Relaxed structures: amorphous Ti56Ta34Te10 oxide

A learned potential made each cell by melting and quenching, and DFT then relaxed it at 0 K.

A cell of the glass, with its volume free (O67Ta10Te3Ti18), relaxed in r2SCAN+rVV10:
98
Lattice="10.7418 0 0 0 10.7418 0 0 0 10.7418" pbc="T T T"
O 7.096 9.591 0.118
Ta 8.941 10.298 0.113
Ti 1.562 0.073 0.209
O 4.673 0.308 0.302
O 9.493 6.652 0.431
O 2.796 3.371 0.568
Ti 0.76 3.648 0.726
Ti 3.446 7.131 1.015
O 0.865 1.71 1.18
O 1.212 5.43 1.18
O 4.716 8.34 1.157
O 7.41 4.631 1.316
Ti 7.902 6.384 1.327
Ti 5.605 9.976 1.299
O 9.807 3.684 1.528
Ti 0.3 6.902 1.567
O 4.118 5.589 1.742
O 9.255 10.312 1.922
O 6.811 0.803 2.117
O 1.772 10.36 2.126
Ta 3.652 3.85 2.32
O 2.169 7.724 2.29
O 7.183 7.738 2.417
O 5.316 3.062 2.589
O 3.361 1.677 2.781
O 1.582 3.518 2.774
O 9.421 5.949 2.877
Ta 1.513 1.482 3.019
O 10.596 8.181 2.966
O 5.001 10.274 3.114
Ti 8.249 0.573 3.161
Ti 5.254 1.336 3.447
Te 9.667 3.947 3.376
O 9.604 1.892 3.465
Ti 1.488 9.032 3.498
O 7.842 3.956 3.928
O 0.617 0.138 4.226
O 3.475 4.428 4.162
Te 6.624 8.137 4.178
O 7.775 9.886 4.242
O 0.844 5.784 4.269
O 5.241 6.537 4.454
Ti 10.211 6.988 4.549
O 7.027 1.533 4.609
O 1.582 2.331 4.847
O 2.845 9.264 4.84
Ti 1.704 4.331 4.978
O 8.127 7.263 4.971
O 4.393 1.123 5.107
O 0.586 8.395 5.24
O 5.316 3.469 5.629
Ta 7.216 3.417 5.672
Ta 4.674 5.283 5.693
Ti 4.194 10.223 5.676
Te 0.001 1.187 5.841
Ti 7.414 0.188 6.093
O 5.935 9.79 6.14
O 9.212 10.731 6.067
O 6.719 5.292 6.201
O 2.744 5.353 6.201
O 9.96 6.324 6.219
O 0.691 3.96 6.581
O 8.751 4.151 6.656
Ti 1.497 9.025 6.744
Ti 8.197 6.287 6.788
O 1.073 0.14 6.915
O 7.286 1.946 6.952
O 3.371 10.208 7.328
O 2.627 7.748 7.409
O 4.702 5.935 7.526
O 7.433 7.724 7.59
O 0.209 8.49 7.937
Ta 10.305 4.3 7.997
O 9.805 2.311 8.108
Ta 2.912 6.08 8.225
O 7.595 10.618 8.182
O 2.947 4.031 8.469
O 0.877 5.904 8.52
O 9.136 5.889 8.562
O 4.75 1.523 8.695
Ti 8.179 1.92 8.69
Ti 7.104 8.996 8.853
O 5.285 9.184 9.011
O 7.688 3.589 9.195
Ta 3.969 10.508 9.154
Ta 10.37 7.339 9.293
Ta 3.676 2.832 9.616
O 8.93 8.672 9.619
O 2.462 1.253 9.758
O 0.234 3.767 9.764
O 3.305 6.573 9.986
O 2.665 9.542 10.164
O 0.011 10.423 10.218
O 8.444 1.269 10.412
O 5.13 3.8 10.355
Ti 6.738 4.607 10.393
O 6.916 6.429 10.48
O 0.798 7.778 10.711

A cell of the glass, with its volume free (O70Ta12Te3Ti17), relaxed in r2SCAN+rVV10:
102
Lattice="11.0244 0 0 0 11.0244 0 0 0 11.0244" pbc="T T T"
Ta 6.871 4.933 0.066
O 4.343 8.242 0.435
O 8.762 4.828 0.495
O 5.456 3.545 0.571
O 2.724 6.255 0.645
Ta 9.557 6.574 0.625
O 7.09 1.427 0.687
O 0.711 0.753 0.926
Ta 3.861 9.932 0.851
O 3.937 1.084 1.063
O 9.355 0.162 1.344
Ti 1.637 4.892 1.283
O 0.091 5.89 1.339
O 9.918 8.408 1.391
Ta 0.153 9.92 1.387
O 1.974 9.517 1.494
Ti 2.331 1.874 1.571
Ta 10.176 2.131 1.825
O 0.693 3.146 1.826
O 3.16 3.548 1.776
O 6.664 4.952 2.082
O 8.745 3.174 2.381
Ti 4.884 4.038 2.421
O 8.702 6.693 2.517
O 4.266 5.775 2.683
O 4.546 9.894 2.655
O 5.467 2.241 2.919
O 2.057 1.041 3.182
Ti 8.205 4.899 3.308
O 10.651 9.795 3.269
Te 7.191 1.749 3.397
O 10.484 1.301 3.537
O 1.791 5.132 3.471
Ti 9.626 8.119 3.467
O 9.963 4.845 3.702
Ti 3.451 5.825 4.275
O 0.013 7.317 4.322
O 3.188 7.676 4.307
Ti 3.95 9.469 4.277
O 2.031 9.681 4.285
Ta 0.805 0.218 4.44
O 7.268 3.417 4.407
O 4.574 4.144 4.475
O 6.837 0.451 4.741
O 8.277 8.323 4.671
O 7.416 5.828 4.815
Ta 0.369 5.187 4.873
O 4.033 0.022 5.205
O 5.587 8.998 5.275
O 5.201 6.363 5.515
O 0.494 3.512 5.624
Ti 5.975 4.569 5.615
Ta 6.764 7.548 5.636
Ta 1.509 8.135 5.562
O 1.886 6.157 5.734
O 0.155 9.722 5.749
O 1.194 0.997 6.077
Ta 5.641 0.161 6.18
O 9.955 5.636 6.265
O 9.803 1.155 6.621
O 5.789 1.922 6.738
O 2.952 8.778 6.667
O 7.559 4.042 6.936
Ti 0.253 2.462 7.137
O 5.12 4.369 7.25
O 0.556 7.671 7.228
O 6.864 10.254 7.329
Ti 10.69 10.799 7.253
O 7.133 7.288 7.468
Te 8.99 5.004 7.736
O 1.834 3.066 7.948
O 4.457 10.745 7.942
O 10.055 3.523 8.054
Ti 5.972 3.109 8.179
O 9.838 9.482 8.232
O 1.382 10.088 8.263
Ti 3.199 9.413 8.354
O 0.174 1.095 8.687
O 4.803 8.264 8.907
Ta 0.234 8.398 8.909
Ti 6.054 10.449 8.979
O 3.316 5.264 9.17
O 6.573 1.214 9.264
Ti 6.589 7.583 9.29
O 4.534 2.66 9.388
Ti 2.648 3.507 9.428
O 2.219 7.922 9.353
O 7.092 3.897 9.547
O 7.198 9.17 9.74
Ti 1.293 0.38 9.942
O 10.4 7.08 9.96
Ta 3.614 6.809 10.155
O 2.867 10.354 10.16
O 5.525 6.159 10.292
O 2.196 1.902 10.469
O 0.155 9.775 10.475
O 1.466 4.28 10.64
O 7.775 6.767 10.561
Te 8.519 0.725 10.678
O 5.319 10.709 10.764
Ti 5.356 1.699 10.886
O 9.587 2.246 10.91

A cell of the glass, with its volume free (O67Ta10Te3Ti18), relaxed in r2SCAN+rVV10:
98
Lattice="10.7425 0 0 0 10.7425 0 0 0 10.7425" pbc="T T T"
Ta 5.868 6.211 0.186
Ti 6.843 9.62 0.213
O 10.597 2.072 0.42
O 2.709 10.526 0.453
O 5.208 10.17 0.608
O 7.436 5.051 0.66
Te 10.449 5.806 0.787
O 1.422 6.592 0.764
O 6.448 7.889 0.812
O 10.71 10.321 0.797
O 2.867 4.336 0.867
Ti 9.126 1.024 1.134
Ti 7.154 3.41 1.332
Ta 1.31 0.858 1.361
O 5.26 2.924 1.536
O 9.316 8.144 1.505
O 3.736 8.183 1.91
Ti 3.921 9.912 1.926
O 7.547 10.666 1.889
O 5.092 5.704 1.993
O 8.633 2.547 2.199
O 0.245 4.667 2.207
O 2.125 2.33 2.337
O 10.466 1.01 2.785
O 2.165 10.547 2.851
Ti 1.699 3.893 3.038
Ti 3.767 6.735 3.019
O 6.908 4.031 3.134
Ti 5.056 4.063 3.265
Ti 8.82 7.898 3.289
O 5.071 10.413 3.272
O 3.261 4.734 3.5
O 1.96 6.837 3.472
O 8.068 6.347 3.701
Ti 6.829 10.561 3.652
Ti 9.543 2.229 3.847
O 7.602 9.023 4.041
O 4.71 2.474 4.198
O 8.044 1.153 4.325
O 9.176 4.042 4.295
O 10.336 7.887 4.283
O 0.634 3.072 4.389
O 4.647 7.39 4.397
Ti 1.799 10.635 4.738
O 5.496 5.075 4.821
Ta 7.488 4.995 4.992
Ta 1.239 7.376 5.12
O 2.27 8.996 5.131
O 3.079 0.881 5.474
O 0.963 5.432 5.71
O 6.264 0.215 5.834
O 7.075 3.25 5.762
O 0.354 0.049 5.851
Te 4.266 2.233 5.996
O 9.581 2.206 6.035
Ta 10.408 4.025 5.953
O 2.832 3.444 6.108
Ti 4.883 6.648 6.111
Ti 7.716 1.632 6.207
O 2.912 6.654 6.159
O 8.968 5.108 6.433
O 6.843 6.355 6.407
O 0.46 7.872 6.881
O 4.946 8.277 7.028
Ta 2.551 5.045 7.242
O 7.475 8.73 7.23
O 4.401 5.218 7.345
O 8.582 0.311 7.423
Ta 5.868 9.862 7.355
Ti 10.437 0.395 7.529
O 0.65 3.774 7.638
O 4.203 0.036 7.793
O 6.855 2.024 7.909
Te 7.916 7.119 8.058
O 1.518 1.192 8.278
Ti 1.036 8.124 8.521
O 1.881 6.349 8.614
O 10.587 9.758 8.708
O 9.842 1.921 8.767
O 2.442 9.237 8.937
Ti 7.864 1.195 9.069
O 2.73 3.993 9.108
O 6.429 6.595 9.077
O 6.516 10.4 9.124
Ta 2.964 0.311 9.23
Ta 0.68 2.812 9.426
O 4.428 1.534 9.773
O 10.562 7.485 9.82
O 8.144 8.379 9.75
O 5.358 4.323 10.057
O 0.288 4.559 10.172
Ti 2.536 5.683 10.326
O 4.043 6.605 10.392
O 8.591 10.62 10.438
O 2.122 1.955 10.505
Ti 9.715 8.952 10.54
O 7.767 2.164 10.721
Ta 4.104 3.165 10.655

A cell of the glass, with its volume free (O67Ta10Te4Ti17), relaxed in r2SCAN+rVV10:
98
Lattice="10.7603 0 0 0 10.7603 0 0 0 10.7603" pbc="T T T"
O 10.178 6.346 0.041
O 4.765 6.967 0.004
O 3.349 3.011 0.241
Ti 6.698 3.224 0.349
O 2.208 6.773 0.479
Ta 1.815 1.596 0.576
O 7.568 5.672 0.735
Ti 8.704 7.119 0.829
O 10.68 1.577 0.995
O 4.859 9.959 0.982
Te 2.752 8.847 1.212
O 5.452 4.323 1.282
Ta 5.832 6.339 1.331
O 2.058 10.623 1.331
O 0.969 4.515 1.405
Ti 0.633 6.286 1.412
Ti 9.065 1.086 1.518
O 8.03 2.816 1.526
O 6.881 7.966 1.53
O 0.828 8.456 1.731
Ti 3.918 3.287 1.988
O 2.149 2.45 2.284
O 7.07 0.21 2.431
O 4.778 1.833 2.444
O 9.628 6.847 2.441
Ti 6.119 9.483 2.476
O 9.527 10.069 2.476
O 4.913 6.627 2.926
Ti 1.383 4.121 3.156
O 3.331 4.562 3.226
O 9.007 1.543 3.401
O 0.974 5.953 3.423
Te 0.348 9.353 3.479
O 10.361 3.604 3.605
O 2.299 9.235 3.642
O 4.787 10.144 3.723
Ti 8.116 3.284 3.813
O 0.702 0.459 3.857
O 7.224 8.944 3.93
Ti 8.183 10.456 4.042
Ti 5.41 1.364 4.134
O 6.392 3.023 4.057
O 8.255 5.117 4.15
Ti 9.911 5.931 4.189
Ti 4.28 5.845 4.588
Ta 10.563 1.911 4.732
O 1.616 2.91 4.88
O 6.893 0.654 5.086
Ta 3.671 9.198 5.055
O 9.201 7.241 5.223
O 3.387 7.285 5.175
O 4.143 1.734 5.291
O 5.941 6.199 5.324
O 9.307 0.11 5.46
O 8.801 2.679 5.474
O 3.85 4.435 5.74
O 0.01 5.167 5.793
Ta 7.606 6.577 6.094
O 5.301 9.078 6.052
Ti 2.99 2.92 6.165
O 2.828 10.186 6.329
Ti 8.009 1.098 6.63
O 0.146 1.688 6.56
O 7.835 5.012 7.033
O 6.841 2.406 7.225
O 7.127 7.694 7.497
O 7.224 10.424 7.519
O 1.936 3.981 7.58
Ta 0.313 5.118 7.595
O 2.213 1.525 7.727
Te 6.107 4.028 7.708
O 1.372 8.937 7.774
Ti 5.697 8.91 7.776
O 4.366 2.814 7.943
O 10 6.732 7.909
O 9.582 9.323 8.067
O 4.364 7.627 8.199
Ta 2.483 10.45 8.338
O 9.098 1.104 8.352
Ta 0.139 1.86 8.401
O 10.126 3.695 8.362
O 4.432 10.313 8.382
O 1.612 6.364 8.542
Te 0.029 8.157 8.923
Ti 3.049 3.293 9.097
Ta 8.234 10.085 9.234
O 3.749 4.979 9.312
O 0.788 0.271 9.382
O 6.851 3.993 9.445
Ta 3.243 6.795 9.454
O 6.393 9.57 9.628
O 1.266 2.755 9.806
O 3.22 0.797 10.018
O 2.717 8.89 10.006
Ti 5.036 0.121 10.204
O 8.758 8.542 10.355
O 5.915 1.691 10.558
O 8.391 0.452 10.733

A cell of the glass, with its volume free (O70Ta12Te2Ti18), relaxed in r2SCAN+rVV10:
102
Lattice="11.0426 0 0 0 11.0426 0 0 0 11.0426" pbc="T T T"
O 7.36 8.003 0.005
O 8.871 1.112 0.174
O 9.936 6.963 0.446
O 3.686 10.164 0.539
Ti 1.341 1.572 0.673
O 2.071 7.929 0.804
Ta 5.149 0.193 0.874
O 10.847 2.517 0.878
O 5.925 3.968 0.873
O 4.805 7.666 0.864
O 9.14 9.629 0.911
Ta 3.988 3.753 1.189
O 1.488 10.802 1.549
O 2.618 2.51 1.591
O 3.183 5.36 1.624
Ta 9.286 5.548 1.564
Ta 8.229 0.001 1.738
O 6.697 1.372 1.734
O 7.539 6.262 1.709
Ta 6.419 7.818 1.841
O 6.461 9.823 1.783
Ti 3.281 7.203 1.929
O 8.496 3.787 2.196
Ti 6.761 3.141 2.272
O 4.359 0.51 2.631
O 10.858 4.784 2.576
O 9.215 1.289 2.744
Ti 2.897 10.469 2.758
Ti 10.202 2.773 2.872
O 4.84 3.328 2.923
O 5.148 6.626 2.993
O 3.547 8.759 3.062
O 9.659 6.787 3.255
O 0.766 2.08 3.411
O 1.809 6.999 3.392
O 8.573 10.106 3.416
O 7.141 7.983 3.813
Ta 0.313 6.043 4.117
O 6.836 2.716 4.17
O 7.232 5.387 4.26
O 2.053 10.201 4.322
O 9.717 3.096 4.634
Ti 8.369 6.653 4.663
Ti 4.827 2.935 4.763
O 1.291 4.636 4.839
Ti 2.467 8.422 4.782
O 3.096 2.417 4.929
Ta 5.46 6.321 4.852
Ti 7.842 9.65 4.934
Ti 1.362 2.811 4.957
O 6.065 10.079 5.076
Ti 8.218 2.331 5.299
O 3.983 7.384 5.277
O 4.829 4.641 5.413
O 0.717 7.609 5.445
O 9.926 5.905 5.604
O 8.058 0.5 5.659
O 8.972 8.246 5.837
O 5.375 1.632 5.934
O 6.788 6.88 6.193
O 2.602 9.11 6.528
O 0.604 2.388 6.558
Ta 6.124 0.107 6.687
O 7.816 3.386 6.723
Ta 10.496 7.433 6.947
O 7.238 9.538 7.269
O 0.948 0.076 7.676
Ti 7.252 7.842 7.69
O 10.879 9.006 7.732
O 4.675 10.544 7.731
O 0.649 6.218 7.898
Ta 2.788 10.323 7.866
O 7.099 1.141 8.039
O 2.279 3.767 8.105
O 2.867 1.304 8.232
O 5.135 2.812 8.328
Ti 6.895 3.282 8.26
Ta 0.926 2.034 8.363
O 6.349 5.084 8.615
O 3.419 6.209 8.577
O 8.902 7.422 8.568
O 5.711 7.671 8.656
O 10.164 1.264 8.921
Ti 10.797 10.444 9.015
O 10.916 3.588 9.111
Te 1.75 5.257 9.136
O 8.934 10.064 9.331
Ti 3.749 2.55 9.366
O 2.582 9.287 9.367
Ti 7.966 0.642 9.629
Te 5.096 6.13 9.592
O 7.952 2.752 9.657
O 1.02 0.221 10.248
O 1.869 2.476 10.198
O 3.785 4.23 10.306
O 0.041 9.002 10.299
Ti 9.717 2.932 10.369
Ta 9.113 8.344 10.499
O 6.577 11.006 10.533
O 4.486 1.767 10.953
O 9.351 4.573 10.968
Ti 1.744 9.542 11.034

A cell of the glass, with its volume free (O69Ta10Te4Ti18), relaxed in r2SCAN+rVV10:
101
Lattice="10.9964 0 0 0 10.9964 0 0 0 10.9964" pbc="T T T"
Ta 5.331 3.197 0.045
O 5.34 7.822 0.27
O 10.054 7.543 0.493
O 5.117 10.541 0.471
O 8.88 0.219 0.729
Ta 3.811 9.092 0.725
O 7.586 6.124 0.8
O 2.376 7.805 0.758
O 7.232 3.339 0.858
Ti 0.782 6.976 0.872
Ta 0.718 3.994 0.983
O 4.241 2.083 1.12
O 2.467 10.525 1.123
Ti 9.268 1.973 1.244
O 9.741 3.986 1.228
O 0.176 1.912 1.487
O 5 4.389 1.746
Ti 8.028 4.676 1.795
O 2.3 3.773 1.909
Ti 1.58 0.748 2.034
O 0.635 5.682 2.198
Te 9.308 8.148 2.191
O 0.191 8.409 2.506
O 4.492 8.832 2.512
Ta 4.011 3.208 2.736
O 8.491 1.997 2.858
O 9.253 6.426 3.041
O 2.566 1.697 3.252
O 5.447 2.009 3.494
O 7.297 4.342 3.463
O 0.918 10.865 3.467
O 10.33 3.962 3.921
Ti 10.933 5.661 3.984
Ti 7.226 2.576 4.053
O 9.523 9.406 4.137
Ti 4.232 8.935 4.234
Ti 0.211 9.177 4.363
O 4.03 4.154 4.473
O 1.844 5.515 4.458
O 2.53 8.216 4.547
O 3.62 10.708 4.473
O 7.219 0.702 4.816
O 4.801 7.05 4.807
O 10.982 7.39 4.929
Ta 1.974 0.811 4.991
Ti 5.266 0.633 5.121
O 5.732 9.683 5.087
Te 6.814 6.607 5.2
O 0.775 2.202 5.369
Ta 2.933 6.563 5.465
O 3.517 1.782 5.733
O 8.483 2.855 5.669
Ti 10.353 3.332 5.708
O 5.942 2.605 5.787
O 10.775 5.143 5.944
O 1.13 10.282 5.853
O 6.484 5.04 6.071
Ta 4.262 3.538 6.264
O 8.684 6.798 6.308
Ti 8.235 0.696 6.388
O 9.939 0.455 6.488
O 6.555 7.813 6.696
O 3.873 5.448 6.813
Ti 10.867 6.832 6.762
O 5.246 0.328 6.91
O 1.724 7.048 6.914
O 3.914 8.677 7.053
Ti 5.567 9.513 7.099
O 7.769 9.969 7.081
Ti 7.099 3.413 7.239
O 10.185 8.633 7.255
O 2.706 3.383 7.496
Ta 8.36 8.214 7.559
O 10.415 3.319 7.673
Ti 0.25 10.552 7.73
O 7.703 1.756 7.844
O 5.391 3.689 7.916
O 1.222 1.066 8.037
O 8.039 4.559 8.369
O 10.321 6.12 8.395
Ti 2.803 8.239 8.482
O 1.331 9.268 8.483
O 5.478 6.72 8.67
Ti 4.281 5.335 8.821
O 5.963 9.797 8.867
Ta 2.293 2.348 8.998
Te 9.801 4.407 9.058
O 2.958 6.489 9.183
O 10.027 10.733 9.166
O 7.938 7.713 9.332
O 3.458 0.994 9.428
Ti 5.03 0.082 9.8
Te 8.445 0.501 9.837
O 3.623 9.27 9.779
O 3.737 3.652 9.914
O 6 1.701 10.045
O 9.12 2.22 10.237
O 1.09 2.986 10.32
O 5.713 5.015 10.282
Ta 6.489 6.804 10.302
O 0.874 5.487 10.789
